Relaxed structures: Fm-3m PrH2(111) on I-42d CaGeN2(110)

4 cells of PrH2(111) on 2 of CaGeN2(110), with [1-21] along [001]; the film is strained by +4.1% and −1.9% in the plane and −0.4% along its normal. The learned potential PET-MAD placed the film on the substrate, for up to three pairs of terminations. DFT then relaxed up to 6 Å on each side of the interface, with the rest of the substrate held and the rest of the film rigid, and the same atoms of each slab alone.

The interface (20 Ca, 20 Ge, 32 H, 40 N and 16 Pr atoms), relaxed in r2SCAN+rVV10:
128
Lattice="4.7829 5.2024 0 -5.6585 5.2024 0 0 0 44.8" pbc="T T F"
N -1.211 5.138 7.037
N 4.01 5.138 7.037
Ca -0.342 2.442 7.163
Ca -0.779 7.644 7.163
Ge -2.823 5.354 7.673
Ge 2.398 5.353 7.673
N -3.797 6.898 7.767
N 1.424 6.898 7.767
N -3.385 4.334 9.069
N 1.835 4.334 9.069
Ge 2.38 2.594 9.326
Ca -5.529 5.261 9.264
Ca -0.309 5.261 9.264
Ge 1.943 7.796 9.326
N -1.043 2.167 9.562
N -1.481 7.369 9.562
N 1.563 2.141 10.926
N 1.125 7.343 10.926
Ge -0.22 2.609 11.197
Ca -2.995 5.225 11.249
Ca 2.226 5.225 11.249
Ge -0.658 7.811 11.197
N -0.801 4.347 11.508
N -1.239 9.55 11.508
N -0.593 1.745 12.819
N -1.031 6.947 12.819
Ge 0 0 13.123
Ca -2.829 2.601 13.123
Ca 2.391 2.601 13.123
Ge -0.438 5.202 13.123
N -3.87 4.758 13.428
N 1.351 4.758 13.428
N -1.26 4.758 14.741
N 3.961 4.758 14.741
Ca -0.219 2.601 15.045
Ge -3.048 5.202 15.045
Ge 2.173 5.202 15.045
Ca -0.657 7.803 15.045
N -3.641 6.947 15.349
N 1.58 6.947 15.349
N -3.422 4.346 16.662
N 1.799 4.346 16.662
Ca 0 0 16.967
Ge -2.829 2.601 16.967
Ge 2.391 2.601 16.967
Ca -0.438 5.202 16.967
N -1.041 2.157 17.271
N -1.479 7.359 17.271
N 1.57 2.157 18.584
N 1.132 7.359 18.584
Ge -0.219 2.601 18.888
Ca -3.048 5.202 18.888
Ca 2.173 5.202 18.888
Ge -0.657 7.803 18.888
N -0.812 4.346 19.193
N -1.249 9.549 19.193
N -1.164 6.9 20.439
N -0.483 1.792 20.556
Ge -0.002 0.016 20.805
Ca -2.691 2.665 20.771
Ge -0.462 5.205 20.798
Ca 2.225 2.559 20.863
N 1.334 4.818 21.057
N -3.914 4.659 21.205
N -1.273 4.731 22.417
N 3.907 4.784 22.38
Ca -0.618 7.891 22.511
Ge 2.127 5.226 22.678
Ge -3.06 5.163 22.82
N 1.653 7.024 22.923
Ca -0.363 2.518 22.989
N -3.736 6.872 23.084
N 1.697 4.397 24.287
Ca -0.466 5.419 24.492
Ca -0.96 10.162 24.546
N -3.218 4.331 24.568
Ge 2.379 2.639 24.682
Ge 1.786 7.599 24.693
N -1.369 7.755 24.753
N -1.241 1.949 25.343
H 0.004 4.142 26.484
H 4.062 4.911 26.721
Pr 1.905 5.534 26.894
Pr 0.572 1.788 27.061
Pr -2.294 4.056 27.053
Pr -1.194 7.869 27.08
H -2.835 6.275 27.247
H 2.249 3.347 27.934
H -4.471 4.624 27.884
H -0.599 5.738 27.891
H 1.096 7.569 27.997
H -1.468 2.058 28.073
H 1.688 5.464 29.447
H 0.648 1.601 29.507
H -2.204 4.194 29.494
H -1.231 8.073 29.63
Pr -1.601 1.992 30.339
Pr 2.194 3.293 30.342
Pr -4.437 4.59 30.329
Pr -0.588 5.845 30.297
H -0.049 3.686 31.121
H 3.771 4.983 31.12
H -2.847 6.27 31.095
H 0.919 7.578 31.121
H -1.627 1.959 32.675
H 2.179 3.259 32.675
H -4.456 4.56 32.675
H -0.65 5.861 32.675
Pr -0.071 3.651 33.515
Pr 3.736 4.951 33.515
Pr -2.9 6.252 33.515
Pr 0.906 7.552 33.515
H 0.519 1.453 34.373
H -2.311 4.054 34.373
H 1.495 5.355 34.373
H -1.334 7.956 34.373
H -0.077 3.646 35.971
H 3.729 4.946 35.971
H -2.906 6.247 35.971
H 0.9 7.547 35.971
Pr 0.512 1.444 36.718
Pr -2.317 4.045 36.718
Pr 1.489 5.345 36.718
Pr -1.34 7.946 36.718
H -1.726 1.852 37.63
H 2.08 3.153 37.63
H -4.555 4.453 37.63
H -0.749 5.754 37.63

The strained slab of Fm-3m PrH2(111) alone (32 H and 16 Pr atoms), relaxed in r2SCAN+rVV10:
48
Lattice="4.7829 5.2024 0 -5.6585 5.2024 0 0 0 25.6" pbc="T T F"
H -0.005 3.832 7.203
H 3.802 5.132 7.203
H -2.834 6.433 7.203
H 0.972 7.733 7.203
Pr 0.594 1.643 8.122
Pr -2.235 4.244 8.122
Pr 1.571 5.545 8.123
Pr -1.258 8.146 8.123
H -1.656 2.035 8.81
H 2.15 3.336 8.81
H -4.485 4.637 8.81
H -0.679 5.937 8.81
H 0.551 1.596 10.42
H -2.278 4.197 10.42
H 1.528 5.498 10.42
H -1.301 8.099 10.42
Pr -1.698 1.989 11.237
Pr 2.108 3.289 11.237
Pr -4.528 4.59 11.237
Pr -0.721 5.89 11.237
H -0.123 3.702 12.051
H 3.683 5.002 12.051
H -2.953 6.303 12.051
H 0.854 7.604 12.051
H -1.699 1.987 13.599
H 2.107 3.287 13.599
H -4.529 4.588 13.599
H -0.722 5.888 13.599
Pr -0.143 3.678 14.44
Pr 3.663 4.979 14.44
Pr -2.972 6.28 14.44
Pr 0.834 7.58 14.44
H 0.446 1.481 15.297
H -2.383 4.082 15.297
H 1.423 5.383 15.297
H -1.406 7.984 15.297
H -0.149 3.674 16.895
H 3.657 4.974 16.895
H -2.978 6.275 16.895
H 0.828 7.575 16.895
Pr 0.44 1.471 17.643
Pr -2.389 4.072 17.643
Pr 1.417 5.373 17.643
Pr -1.413 7.974 17.643
H -1.798 1.88 18.554
H 2.008 3.181 18.554
H -4.628 4.481 18.554
H -0.821 5.782 18.554
